Relaxed point defects in ZnP2 (P43212)

Each is one defect in a periodic cell, named by the atoms that it adds and removes. Nearby atoms may have rearranged, and its site needn't be the most stable one. Unless it was free, the lattice is the bulk crystal's, which may come from another functional.

One interstitial Si atom (P64SiZn32, charge +2), loosely relaxed in r2SCAN:
97
Lattice="10.1184 0 0 0 10.1184 0 0 0 18.4323" pbc="T T T"
Zn 3.198 0.685 0.896
Zn 8.242 0.78 0.947
Zn 8.259 5.875 0.946
Zn 3.209 5.951 0.97
P 6.598 4.15 1.103
P 1.483 9.179 1.082
P 6.555 9.212 1.078
P 1.409 4.2 1.158
P 2.44 2.606 2.237
P 7.473 2.574 2.299
P 4.954 5.019 2.326
P 2.396 7.657 2.329
P 7.467 7.659 2.285
P 4.936 10.079 2.322
P 9.993 10.073 2.302
P 9.929 5.056 2.417
P 4.038 3.463 3.527
P 4.037 8.523 3.534
P 9.083 8.53 3.522
P 9.082 3.434 3.55
Zn 0.635 1.709 3.694
Zn 5.726 1.749 3.688
Zn 5.74 6.842 3.696
Zn 0.655 6.856 3.745
Zn 3.278 4.373 5.576
Zn 8.347 4.357 5.593
Zn 3.302 9.421 5.581
Zn 8.34 9.434 5.563
P 1.616 0.995 5.696
P 6.646 0.996 5.705
P 6.66 6.046 5.695
P 1.594 6.058 5.721
P 0.036 0.095 6.881
P 5.092 0.088 6.91
P 2.466 2.617 6.933
P 7.516 2.607 6.944
P 0.03 5.149 6.912
P 5.091 5.146 6.89
P 2.465 7.677 6.946
P 7.522 7.673 6.924
P 0.903 3.524 8.13
P 5.956 3.532 8.132
P 0.898 8.597 8.127
P 5.968 8.583 8.13
Zn 4.264 1.838 8.279
Zn 9.33 1.83 8.273
Zn 4.272 6.893 8.276
Zn 9.319 6.905 8.277
Zn 1.838 4.264 10.151
Zn 6.892 4.272 10.153
Zn 1.83 9.33 10.156
Zn 6.904 9.32 10.154
P 3.523 0.903 10.3
P 8.597 0.898 10.302
P 3.531 5.957 10.298
P 8.582 5.968 10.3
P 0.095 0.037 11.548
P 5.148 0.03 11.518
P 2.617 2.466 11.497
P 7.676 2.465 11.483
P 0.088 5.093 11.519
P 5.145 5.091 11.539
P 2.607 7.517 11.486
P 7.673 7.522 11.507
P 0.995 1.617 12.734
P 6.057 1.594 12.709
P 0.997 6.647 12.725
P 6.045 6.66 12.735
Zn 9.42 3.302 12.848
Zn 4.356 8.347 12.837
Zn 4.373 3.278 12.854
Zn 9.435 8.341 12.866
Zn 1.707 0.632 14.735
Zn 6.857 0.655 14.685
Zn 1.749 5.726 14.743
Zn 6.842 5.74 14.734
P 3.463 4.037 14.904
P 8.522 4.036 14.896
P 3.434 9.081 14.88
P 8.53 9.082 14.908
P 5.056 9.929 16.012
P 7.657 2.396 16.102
P 10.077 4.938 16.108
P 5.019 4.952 16.107
P 2.573 7.473 16.132
P 7.658 7.467 16.146
P 10.072 9.991 16.13
P 2.604 2.438 16.192
P 4.199 1.407 17.272
P 9.178 1.482 17.349
P 4.149 6.598 17.328
P 9.211 6.556 17.352
Zn 0.683 3.199 17.532
Zn 5.952 3.207 17.464
Zn 0.781 8.241 17.485
Zn 5.873 8.259 17.485
Si 3.524 3.53 18.422

One interstitial Si atom (P64SiZn32), relaxed in r2SCAN:
97
Lattice="10.1184 0 0 0 10.1184 0 0 0 18.4323" pbc="T T T"
Zn 3.26 0.763 0.917
Zn 8.298 0.79 0.948
Zn 3.266 5.891 0.926
Zn 8.289 5.859 0.932
P 1.564 4.228 1.018
P 6.617 4.145 1.075
P 1.558 9.197 1.086
P 6.609 9.21 1.096
P 2.514 2.653 2.139
P 7.528 2.59 2.292
P 5.006 5.038 2.297
P 10.052 5.055 2.282
P 2.473 7.648 2.301
P 7.531 7.656 2.296
P 4.987 10.079 2.331
P 10.069 10.095 2.312
Zn 0.821 1.84 3.509
P 4.076 3.478 3.473
P 9.183 3.473 3.481
P 4.103 8.501 3.529
P 9.166 8.522 3.517
Zn 5.758 1.77 3.677
Zn 0.725 6.809 3.672
Zn 5.788 6.802 3.676
P 1.946 1.118 5.449
Zn 8.358 4.322 5.519
Zn 3.341 4.401 5.519
Zn 8.217 9.373 5.479
Zn 3.35 9.367 5.571
P 6.588 0.971 5.734
P 1.618 6.035 5.693
P 6.667 6.001 5.694
Si 9.925 1.048 6.049
P 2.577 2.642 6.88
P 7.53 2.598 6.938
P 0.057 5.069 6.856
P 5.1 5.124 6.902
P 7.56 7.607 6.918
P 2.484 7.652 6.923
P 5.08 0.04 6.966
P 9.565 9.705 7.619
P 0.966 3.492 8.093
P 5.936 3.504 8.14
P 6.004 8.53 8.144
Zn 4.264 1.803 8.311
Zn 9.325 6.706 8.303
Zn 4.285 6.878 8.272
P 0.949 8.322 8.31
Zn 9.307 1.941 8.391
Zn 1.845 4.265 10.15
Zn 6.855 4.239 10.17
Zn 1.829 9.3 10.243
Zn 6.896 9.327 10.16
P 3.504 0.892 10.328
P 8.553 5.914 10.338
P 3.524 5.976 10.315
P 8.545 0.95 10.369
P 5.141 0.03 11.547
P 2.601 2.466 11.516
P 0.091 5.075 11.539
P 5.133 5.095 11.549
P 7.675 7.518 11.504
P 0.067 0.05 11.561
P 7.638 2.498 11.577
P 2.628 7.515 11.557
P 0.981 6.645 12.744
P 6.05 6.661 12.736
P 0.979 1.612 12.754
P 6.013 1.6 12.766
Zn 4.339 3.307 12.899
Zn 9.419 3.311 12.911
Zn 4.374 8.356 12.91
Zn 9.414 8.35 12.892
Zn 1.758 0.701 14.767
Zn 6.817 0.697 14.769
Zn 1.753 5.756 14.771
Zn 6.811 5.76 14.759
P 3.447 4.071 14.926
P 8.508 4.079 14.923
P 3.455 9.133 14.917
P 8.515 9.131 14.915
P 7.65 2.445 16.146
P 5.022 4.972 16.111
P 10.075 4.977 16.113
P 2.593 7.507 16.143
P 7.65 7.506 16.14
P 5.029 10.026 16.11
P 10.081 10.032 16.116
P 2.589 2.442 16.151
P 4.162 1.528 17.333
P 9.212 1.537 17.348
P 4.167 6.61 17.331
P 9.209 6.6 17.342
Zn 0.786 3.234 17.48
Zn 5.852 3.225 17.486
Zn 0.796 8.283 17.489
Zn 5.866 8.292 17.491

One interstitial Si atom (P64SiZn32, charge -2), loosely relaxed in r2SCAN:
97
Lattice="10.1184 0 0 0 10.1184 0 0 0 18.4323" pbc="T T T"
Zn 3.255 0.794 0.931
Zn 8.33 0.781 0.921
Zn 3.231 5.836 0.879
Zn 8.318 5.839 0.934
P 1.554 4.145 1.058
P 6.633 4.129 1.053
P 1.561 9.213 1.061
P 6.654 9.196 1.054
P 4.982 4.995 2.239
P 2.47 7.63 2.227
P 2.459 2.587 2.253
P 7.53 2.566 2.265
P 10.051 4.996 2.307
P 7.552 7.642 2.28
P 5.026 10.068 2.266
P 10.066 10.079 2.311
P 4.15 8.458 3.398
P 9.158 3.42 3.504
P 4.089 3.457 3.479
P 9.166 8.523 3.526
Zn 5.785 6.749 3.601
Zn 0.729 6.814 3.634
Zn 0.761 1.725 3.692
Zn 5.771 1.747 3.677
Zn 3.588 9.323 5.438
P 2.015 1.03 5.515
Zn 8.364 4.345 5.523
Zn 3.317 4.437 5.485
P 6.6 5.971 5.633
P 1.638 6.095 5.644
Zn 8.352 9.346 5.594
P 6.719 0.999 5.695
P 2.606 2.654 6.802
P 0.087 5.104 6.821
P 7.503 7.535 6.848
P 2.54 7.694 6.844
P 5.183 0.068 6.909
P 7.543 2.639 6.938
P 5.065 5.133 6.896
Si 1.703 9.73 7.396
P 9.679 9.945 7.414
P 0.973 3.487 8.029
P 5.955 3.512 8.116
P 6.037 8.55 8.106
Zn 4.271 6.936 8.237
Zn 4.261 1.8 8.263
Zn 9.324 1.93 8.332
Zn 9.191 6.605 8.267
P 9.741 8.623 9.112
Zn 1.761 9.372 10.017
Zn 1.834 4.273 10.09
Zn 7.115 9.337 10.059
Zn 6.778 4.19 10.218
P 3.549 0.925 10.334
P 8.466 5.81 10.347
P 3.504 6.008 10.28
P 8.584 1.063 10.407
P 2.59 7.599 11.441
P 5.201 0.055 11.5
P 2.624 2.511 11.506
P 0.09 5.084 11.498
P 7.663 7.492 11.457
P 0.134 0.149 11.567
P 7.646 2.547 11.638
P 5.073 5.123 11.554
P 0.98 6.687 12.665
P 6.027 6.677 12.726
P 6.013 1.603 12.785
P 1.008 1.706 12.799
Zn 4.36 8.399 12.82
Zn 9.415 8.402 12.781
Zn 4.345 3.309 12.894
Zn 9.451 3.371 12.922
Zn 1.742 5.779 14.703
Zn 6.798 5.773 14.743
Zn 1.779 0.719 14.752
Zn 6.819 0.696 14.761
P 3.438 4.076 14.915
P 8.512 4.1 14.927
P 3.468 9.142 14.887
P 8.523 9.128 14.871
P 7.655 2.452 16.134
P 5.016 4.969 16.099
P 10.088 4.992 16.108
P 2.585 7.517 16.109
P 7.655 7.515 16.123
P 5.024 10.027 16.112
P 10.086 10.031 16.078
P 2.592 2.451 16.156
P 4.161 1.542 17.337
P 9.222 1.534 17.319
P 4.149 6.606 17.307
P 9.214 6.612 17.336
Zn 0.788 3.232 17.48
Zn 5.859 3.225 17.474
Zn 0.795 8.3 17.472
Zn 5.86 8.284 17.478

One interstitial Si atom (P64SiZn32, charge -1, atomic moments summing to 0.4 μB), loosely relaxed in r2SCAN:
97
Lattice="10.1184 0 0 0 10.1184 0 0 0 18.4323" pbc="T T T"
Zn 3.259 0.761 0.931
Zn 8.288 0.775 0.947
Zn 8.28 5.84 0.921
Zn 3.262 5.882 0.933
P 1.563 4.213 1.021
P 6.614 4.129 1.079
P 1.561 9.189 1.081
P 6.595 9.201 1.089
P 2.499 2.64 2.157
P 7.526 2.577 2.295
P 5.002 5.027 2.299
P 10.046 5.047 2.276
P 2.47 7.641 2.303
P 7.521 7.632 2.27
P 4.985 10.07 2.339
P 10.061 10.078 2.292
Zn 0.796 1.808 3.534
P 4.072 3.468 3.478
P 9.18 3.468 3.481
P 4.096 8.497 3.54
P 9.146 8.509 3.492
Zn 5.758 1.762 3.692
Zn 0.709 6.809 3.674
Zn 5.79 6.795 3.681
P 1.923 1.128 5.483
Zn 8.349 4.311 5.529
Zn 3.337 4.398 5.526
Zn 8.25 9.396 5.471
Zn 3.334 9.384 5.581
P 6.588 0.967 5.747
P 1.614 6.03 5.689
P 6.658 5.992 5.705
Si 9.902 1.014 6.004
P 2.608 2.653 6.903
P 0.058 5.059 6.851
P 5.088 5.114 6.914
P 7.576 7.613 6.897
P 2.476 7.655 6.919
P 5.075 0.041 6.974
P 7.541 2.592 6.953
P 9.539 9.709 7.693
P 0.986 3.494 8.087
P 6.015 8.524 8.135
P 5.941 3.505 8.15
Zn 4.282 1.814 8.329
Zn 9.356 1.928 8.345
Zn 9.337 6.718 8.287
Zn 4.283 6.889 8.26
P 0.953 8.336 8.31
Zn 1.852 4.281 10.13
Zn 6.913 9.352 10.139
Zn 6.86 4.24 10.174
Zn 1.84 9.304 10.23
P 3.509 0.9 10.339
P 8.558 5.921 10.328
P 3.528 5.99 10.315
P 8.55 0.987 10.357
P 5.152 0.037 11.55
P 0.064 0.062 11.546
P 2.602 2.481 11.511
P 0.098 5.085 11.534
P 5.135 5.106 11.549
P 7.68 7.527 11.492
P 7.636 2.507 11.6
P 2.631 7.522 11.564
P 0.98 1.618 12.747
P 0.98 6.654 12.748
P 6.061 6.669 12.734
P 6.007 1.614 12.779
Zn 4.337 3.316 12.897
Zn 9.427 3.322 12.908
Zn 4.385 8.361 12.904
Zn 9.417 8.364 12.879
Zn 1.756 0.703 14.758
Zn 6.814 0.698 14.769
Zn 1.75 5.758 14.767
Zn 6.813 5.763 14.757
P 3.444 4.072 14.926
P 8.51 4.082 14.921
P 3.458 9.135 14.91
P 8.515 9.132 14.913
P 7.653 2.447 16.144
P 5.021 4.971 16.11
P 10.075 4.978 16.114
P 2.597 7.507 16.138
P 7.652 7.509 16.142
P 5.023 10.028 16.111
P 10.083 10.031 16.115
P 2.59 2.438 16.15
P 4.159 1.528 17.341
P 9.208 1.533 17.35
P 4.162 6.604 17.333
P 9.211 6.6 17.343
Zn 0.786 3.23 17.48
Zn 5.852 3.222 17.489
Zn 0.8 8.281 17.49
Zn 5.857 8.289 17.489

One interstitial Si atom (P64SiZn32, charge +1, atomic moments summing to 0.4 μB), relaxed in r2SCAN:
97
Lattice="10.1184 0 0 0 10.1184 0 0 0 18.4323" pbc="T T T"
Si 3.837 3.47 0.557
Zn 3.224 0.701 0.893
Zn 8.275 0.793 0.926
Zn 3.159 5.969 0.905
Zn 8.338 5.891 0.957
P 1.469 4.204 1.08
P 6.672 4.177 1.095
P 1.505 9.192 1.083
P 6.581 9.218 1.078
P 2.439 2.594 2.305
P 7.501 2.582 2.291
P 4.965 4.985 2.307
P 2.419 7.664 2.323
P 7.496 7.662 2.283
P 4.956 10.083 2.317
P 10.013 10.084 2.305
P 9.989 5.032 2.41
P 4.057 8.527 3.532
P 9.109 8.536 3.522
P 9.09 3.444 3.56
P 4.063 3.457 3.587
Zn 0.614 1.724 3.717
Zn 5.757 1.746 3.678
Zn 0.674 6.841 3.718
Zn 5.758 6.856 3.68
Zn 3.286 4.393 5.598
Zn 8.351 4.361 5.587
Zn 3.309 9.425 5.572
Zn 8.357 9.439 5.555
P 1.618 0.998 5.703
P 6.664 1.004 5.708
P 6.662 6.049 5.693
P 1.599 6.069 5.72
P 0.041 0.099 6.891
P 5.101 0.099 6.905
P 2.467 2.625 6.938
P 7.522 2.619 6.95
P 0.035 5.155 6.909
P 5.099 5.161 6.906
P 2.47 7.686 6.949
P 7.529 7.681 6.917
P 0.904 3.532 8.135
P 5.961 3.537 8.138
P 0.903 8.6 8.133
P 5.975 8.591 8.125
Zn 4.266 1.844 8.281
Zn 9.332 1.837 8.278
Zn 4.275 6.906 8.285
Zn 9.324 6.907 8.277
Zn 1.842 4.269 10.156
Zn 6.897 4.276 10.16
Zn 1.832 9.337 10.16
Zn 6.901 9.33 10.153
P 3.527 0.91 10.298
P 8.59 0.907 10.299
P 3.532 5.964 10.299
P 8.587 5.973 10.298
P 0.087 0.039 11.536
P 5.151 0.039 11.522
P 2.617 2.47 11.497
P 7.676 2.47 11.491
P 0.092 5.101 11.523
P 5.152 5.098 11.535
P 2.613 7.528 11.486
P 7.678 7.533 11.498
P 0.992 1.607 12.725
P 6.058 1.6 12.722
P 0.998 6.662 12.724
P 6.054 6.669 12.725
Zn 4.364 8.352 12.846
Zn 4.372 3.292 12.866
Zn 9.426 3.303 12.858
Zn 9.428 8.355 12.875
Zn 1.755 0.664 14.727
Zn 6.834 0.674 14.731
Zn 1.757 5.736 14.742
Zn 6.824 5.762 14.743
P 3.46 4.049 14.897
P 8.519 4.063 14.889
P 3.443 9.087 14.875
P 8.525 9.105 14.912
P 5.029 9.961 16.047
P 2.586 2.414 16.106
P 7.675 2.423 16.111
P 10.085 4.949 16.097
P 5.019 4.97 16.087
P 2.579 7.486 16.125
P 7.659 7.487 16.149
P 10.088 10.014 16.104
P 4.18 1.492 17.263
P 9.218 1.517 17.336
P 4.158 6.604 17.316
P 9.227 6.574 17.337
Zn 5.933 3.234 17.434
Zn 0.791 3.202 17.468
Zn 0.788 8.267 17.475
Zn 5.865 8.277 17.483
